Relaxed surfaces of TiTa5C2N (Cm)

Miller indices refer to the conventional cell with roughly a = 5.4 Å, b = 9.3 Å, c = 4.9 Å, beta = 90.1°. A slab's termination, or an adsorbate's site, needn't be the most stable one. Unless it was free, the lattice is the bulk crystal's, which may come from another functional.

A (13-1) slab (10 C, 5 N, 25 Ta and 5 Ti atoms), relaxed in r2SCAN with the first 9 atoms held:
45
Lattice="7.2552 0 0 -1.356 7.1292 0 0 0 24.6697" pbc="T T F"
Ta 1.786 0.537 12.144
Ta 3.741 2.906 12.148
Ta 5.714 5.284 12.156
C 3.949 0.748 12.323
C 5.917 3.125 12.325
N 0.626 5.495 12.326
Ta 6.099 0.974 12.511
Ti 0.792 3.375 12.526
Ta 2.78 5.728 12.515
N 7.219 0.017 7.548
C 1.951 2.386 7.504
C 3.908 4.763 7.511
Ta -0.188 2.131 7.591
Ta 1.779 4.529 7.551
Ta 3.747 6.896 7.619
Ti 6.003 5.058 7.833
Ta 2.084 0.262 7.862
Ta 4.064 2.641 7.883
Ta 7.055 0.153 9.834
Ta 1.777 2.533 9.823
Ta 3.749 4.921 9.813
C 1.98 0.376 9.98
N 3.94 2.741 9.981
C 5.904 5.126 9.978
Ti 4.111 0.613 10.194
Ta 6.107 2.978 10.168
Ta 0.807 5.34 10.153
Ta 3.747 0.908 14.502
Ta 5.725 3.299 14.483
Ta 0.418 5.661 14.495
N 5.926 1.119 14.678
C 0.632 3.495 14.664
C 2.602 5.874 14.676
Ta 0.824 1.343 14.843
Ta 2.782 3.717 14.827
Ti 4.734 6.118 14.847
Ta 5.792 1.226 16.786
Ta 0.514 3.609 16.801
Ta 2.48 5.964 16.804
Ta 4.744 4.095 17.045
C 0.655 1.479 17.143
Ti 2.759 1.765 17.127
N 2.634 3.847 17.111
Ta -0.532 6.474 17.083
C 4.595 6.232 17.171

A (201) slab (10 C, 5 N, 25 Ta and 5 Ti atoms), relaxed in r2SCAN with the first 9 atoms held:
45
Lattice="7.2552 0 0 1.3406 7.1303 0 0 0 24.6895" pbc="T T F"
Ta 5.093 0.206 12.143
Ta 1.144 4.968 12.143
Ta 3.126 2.593 12.151
N 0.005 0.004 12.325
C 5.289 2.383 12.331
C 3.319 4.758 12.331
Ta 7.439 2.162 12.525
Ti 5.45 4.52 12.546
Ta 3.5 6.912 12.525
C 3.303 0.735 7.52
C 1.332 3.11 7.52
N 6.61 5.483 7.546
Ta 1.172 0.972 7.575
Ta 6.461 3.35 7.595
Ta 4.486 5.731 7.595
Ta 5.418 0.474 7.867
Ti 3.43 2.845 7.866
Ta 1.467 5.237 7.867
Ta 3.115 0.593 9.818
Ta 1.159 2.952 9.818
Ta 6.447 5.348 9.84
C 5.293 0.382 9.984
N 3.318 2.752 9.981
C 1.353 5.131 9.984
Ti 0.178 0.148 10.203
Ta 5.477 2.538 10.176
Ta 3.506 4.913 10.176
Ta 5.079 2.213 14.483
Ta 3.113 4.582 14.483
Ta 8.399 6.967 14.511
C 7.254 2.013 14.682
N 5.283 4.383 14.662
C 3.319 6.758 14.682
Ti 2.133 1.77 14.844
Ta 7.439 4.168 14.853
Ta 5.47 6.541 14.853
Ta 7.135 1.894 16.806
Ta 5.151 4.273 16.777
Ta 3.18 6.663 16.806
Ta 4.109 1.4 17.045
Ta 2.135 3.78 17.045
N 2 1.659 17.125
C 7.266 4.021 17.154
Ti 7.401 6.139 17.178
C 5.294 6.398 17.154

A (001) slab (6 C, 3 N, 15 Ta and 3 Ti atoms), relaxed in r2SCAN with the first 9 atoms held:
27
Lattice="5.3404 0 0 -2.6702 4.6321 0 0 0 27.2172" pbc="T T F"
Ti 3.578 0 12.391
Ta 0.901 1.547 12.357
Ta -1.769 3.085 12.357
N 0.002 0 13.594
C 2.679 1.543 13.596
C 0.009 3.089 13.596
Ta 1.79 0 14.855
Ta 4.449 1.539 14.86
Ta 1.779 3.093 14.86
Ti 3.585 0 7.482
Ta 0.886 1.543 7.491
Ta 3.556 3.089 7.491
N 5.338 0 8.68
C 2.675 1.54 8.665
C 0.005 3.092 8.665
Ta 1.791 0 9.922
Ta 4.445 1.54 9.931
Ta 1.774 3.092 9.931
Ti 3.578 0 17.319
Ta 0.904 1.549 17.29
Ta -1.766 3.083 17.29
N 0 0 18.507
C 2.686 1.538 18.512
C 0.016 3.094 18.512
Ta 1.796 0 19.745
Ta -0.886 1.536 19.747
Ta 1.785 3.096 19.747

A (010) slab (12 C, 6 N, 30 Ta and 6 Ti atoms), relaxed in r2SCAN with the first 24 atoms held:
54
Lattice="7.2486 0 0 0.6122 7.2311 0 0 0 28.7962" pbc="T T F"
Ti 5.764 0.282 12.082
N 1.961 1.817 12.082
Ta 5.429 3.294 12.082
Ti 2.445 3.897 12.082
N 5.892 5.433 12.082
Ta 2.111 6.91 12.082
C 7.241 0.003 13.625
Ta 3.476 1.49 13.621
Ta 0.462 2.118 13.629
C 3.923 3.619 13.625
Ta 7.406 5.106 13.621
Ta 4.393 5.734 13.629
Ta 5.746 0.311 15.167
C 1.957 1.811 15.171
Ta 5.441 3.298 15.175
Ta 2.428 3.926 15.167
C 5.888 5.427 15.171
Ta 2.123 6.914 15.175
N 7.245 0.009 16.714
Ta 3.464 1.486 16.714
Ti 0.48 2.09 16.714
N 3.927 3.625 16.714
Ta 7.394 5.102 16.714
Ti 4.411 5.705 16.714
N 0.624 7.213 7.517
Ti 0.429 1.96 7.566
Ta 7.469 5.215 7.6
C 1.949 1.817 8.907
C 5.907 5.411 8.904
Ta 5.78 0.302 9.067
Ta 5.562 3.284 9.067
Ta 2.305 3.921 9.059
Ta 2.097 6.938 9.07
Ta 3.452 1.504 10.429
Ta 4.417 5.715 10.43
C 3.923 3.615 10.484
C 7.236 0.008 10.571
Ta 0.443 2.128 10.576
Ta 7.424 5.106 10.584
C 1.952 1.818 18.224
Ta 2.409 3.937 18.219
Ta 2.141 6.915 18.213
C 5.89 5.426 18.313
Ta 5.772 0.296 18.365
Ta 5.418 3.315 18.369
Ta 3.45 1.518 19.724
Ta 0.497 2.114 19.73
Ta 7.528 5.097 19.732
Ta 4.27 5.734 19.736
C 3.914 3.629 19.887
C 0.625 7.224 19.893
Ti 2.396 3.773 21.231
Ta 2.188 7.028 21.197
N 1.977 1.796 21.279
